Relaxed structures: Cmce Ga(001) on Fm-3m Pd(110)

5 cells of Ga(001) on 8 of Pd(110), with [3-10] along [001]; the film is strained by +2.0% and −0.2% in the plane and −0.4% along its normal. The learned potential PET-MAD placed the film on the substrate, for up to three pairs of terminations. DFT then relaxed up to 6 Å on each side of the interface, with the rest of the substrate held and the rest of the film rigid, and the same atoms of each slab alone.

The interface (Ga60Pd72), relaxed in r2SCAN+rVV10:
132
Lattice="0 7.7944 0 -11.023 -3.8972 0 0 0 38.4" pbc="T T F"
Pd -11.015 0 7.485
Pd -8.26 0 7.485
Pd -5.504 0 7.485
Pd -2.748 0 7.485
Pd -11.015 3.897 7.485
Pd -8.26 3.897 7.485
Pd -5.504 3.897 7.485
Pd -2.748 3.897 7.485
Pd -9.638 -1.948 8.754
Pd -6.882 -1.948 8.754
Pd -9.638 1.949 8.754
Pd -6.882 1.949 8.754
Pd -4.127 1.949 8.754
Pd -1.371 1.949 8.754
Pd -4.127 5.847 8.754
Pd -1.371 5.847 8.754
Pd -11.017 -3.895 10.167
Pd -11.017 0.002 10.167
Pd -8.261 0.002 10.167
Pd -5.505 0.002 10.167
Pd -2.749 0.002 10.167
Pd -8.261 3.899 10.167
Pd -5.505 3.899 10.167
Pd -2.749 3.899 10.167
Pd -9.644 -1.948 11.539
Pd -6.888 -1.948 11.539
Pd -9.644 1.95 11.539
Pd -6.888 1.949 11.539
Pd -4.133 1.95 11.539
Pd -1.377 1.95 11.539
Pd -4.133 5.847 11.539
Pd -1.377 5.847 11.539
Pd -8.267 0 12.887
Pd -5.512 0 12.887
Pd -2.756 0 12.887
Pd 0 0 12.887
Pd -8.267 3.897 12.887
Pd -5.512 3.897 12.887
Pd -2.756 3.897 12.887
Pd 0 3.897 12.887
Pd -9.639 -1.951 14.278
Pd -6.893 -1.95 14.274
Pd -9.644 1.948 14.277
Pd -6.89 1.948 14.274
Pd -4.133 1.946 14.258
Pd -1.375 1.945 14.271
Pd -4.135 5.845 14.265
Pd -1.373 5.845 14.268
Pd -11.013 -0.006 15.649
Pd -2.744 -0.01 15.643
Pd -2.752 3.894 15.645
Pd -8.265 0.006 15.673
Pd -5.512 -0.009 15.651
Pd -11.01 3.897 15.665
Pd -8.26 3.885 15.67
Pd -5.51 3.896 15.651
Pd -9.627 -1.949 17.033
Pd -6.892 -1.949 17.02
Pd -9.636 1.944 17.039
Pd -6.884 1.932 17.035
Pd -4.124 1.925 16.978
Pd -1.37 1.947 17.019
Pd -4.127 5.844 17.012
Pd -1.367 5.836 17.004
Pd -11 -0.002 18.527
Pd -5.496 -0.018 18.547
Pd -2.711 -0.029 18.539
Pd -5.469 3.871 18.519
Pd -2.75 3.889 18.53
Pd -11.013 -3.892 18.56
Pd -8.243 3.875 18.583
Pd -8.252 0.004 18.657
Ga -4.098 1.866 19.433
Ga -6.834 -2.014 19.489
Ga -9.641 -1.939 19.518
Ga -9.627 1.952 19.549
Ga -6.817 1.958 19.543
Ga -1.351 1.99 19.528
Ga -1.354 5.791 19.487
Ga -4.111 5.863 19.521
Ga -0.153 -0.039 21.103
Ga -3.106 3.759 21.083
Ga -5.829 -0.339 21.211
Ga -7.818 4.004 21.193
Ga -8.494 0.031 21.302
Ga -3.812 1.325 21.962
Ga -1.407 5.584 22.093
Ga -9.636 -2.052 22.212
Ga -6.268 2.221 22.246
Ga -1.263 2.19 22.242
Ga -3.99 5.998 22.27
Ga -9.746 1.98 22.387
Ga -4.601 3.844 23.627
Ga -2.401 -0.024 23.676
Ga -6.875 0.078 23.81
Ga -0.193 4 23.835
Ga -9.013 3.957 23.942
Ga -9.155 -1.052 24.657
Ga -4.745 -1.052 24.657
Ga -6.95 2.845 24.657
Ga -2.541 2.845 24.657
Ga -0.336 6.742 24.657
Ga -10.258 -3.001 26.152
Ga -8.053 0.897 26.152
Ga -3.644 0.897 26.152
Ga -5.848 4.794 26.152
Ga -1.439 4.794 26.152
Ga -7.894 -1.783 26.841
Ga -10.099 2.114 26.841
Ga -5.689 2.114 26.841
Ga -1.28 2.114 26.841
Ga -3.485 6.011 26.841
Ga -6.962 0.178 28.492
Ga -2.553 0.178 28.492
Ga -9.166 4.075 28.492
Ga -4.757 4.075 28.492
Ga -0.348 4.075 28.492
Ga -9.296 -1.102 29.007
Ga -4.887 -1.102 29.007
Ga -7.092 2.795 29.007
Ga -2.683 2.795 29.007
Ga -0.478 6.692 29.007
Ga -9.746 -2.711 31.023
Ga -7.449 -1.3 30.995
Ga -7.542 1.186 31.023
Ga -3.132 1.187 31.023
Ga -9.653 2.597 30.995
Ga -5.244 2.597 30.995
Ga -0.835 2.597 30.995
Ga -5.337 5.084 31.023
Ga -0.928 5.084 31.023
Ga -3.039 6.494 30.995

The strained slab of Cmce Ga(001) alone (Ga60), relaxed in r2SCAN+rVV10:
60
Lattice="0 7.7944 0 -11.023 -3.8972 0 0 0 25.6" pbc="T T F"
Ga -8.527 -0.833 7.18
Ga -4.117 -0.833 7.18
Ga -10.677 0.56 7.176
Ga -6.267 0.56 7.176
Ga -1.858 0.56 7.176
Ga -10.731 3.065 7.18
Ga -6.322 3.064 7.18
Ga -1.913 3.064 7.18
Ga -8.472 4.458 7.176
Ga -4.063 4.458 7.176
Ga -10.367 -3.056 9.169
Ga -8.162 0.841 9.169
Ga -3.753 0.841 9.169
Ga -5.958 4.738 9.169
Ga -1.549 4.738 9.169
Ga -8.039 -1.795 9.719
Ga -10.244 2.102 9.719
Ga -5.835 2.102 9.719
Ga -1.425 2.102 9.719
Ga -3.63 5.999 9.719
Ga -6.713 0.113 11.306
Ga -2.304 0.113 11.306
Ga -8.918 4.01 11.306
Ga -4.509 4.01 11.306
Ga -0.1 4.01 11.306
Ga -9.093 -1.091 12.052
Ga -4.684 -1.091 12.052
Ga -6.888 2.806 12.052
Ga -2.479 2.806 12.052
Ga -0.275 6.703 12.052
Ga -10.196 -3.04 13.547
Ga -7.991 0.857 13.547
Ga -3.582 0.857 13.547
Ga -5.787 4.755 13.547
Ga -1.378 4.755 13.547
Ga -7.832 -1.822 14.236
Ga -10.037 2.075 14.236
Ga -5.628 2.075 14.236
Ga -1.219 2.075 14.236
Ga -3.423 5.972 14.236
Ga -6.9 0.139 15.887
Ga -2.491 0.139 15.887
Ga -9.105 4.036 15.887
Ga -4.696 4.036 15.887
Ga -0.286 4.036 15.887
Ga -9.235 -1.141 16.402
Ga -4.826 -1.142 16.402
Ga -7.03 2.756 16.402
Ga -2.621 2.756 16.402
Ga -0.417 6.653 16.402
Ga -9.685 -2.75 18.418
Ga -7.387 -1.34 18.39
Ga -7.48 1.147 18.418
Ga -3.071 1.147 18.418
Ga -9.592 2.558 18.39
Ga -5.183 2.558 18.39
Ga -0.773 2.558 18.39
Ga -5.276 5.044 18.418
Ga -0.866 5.044 18.418
Ga -2.978 6.455 18.39
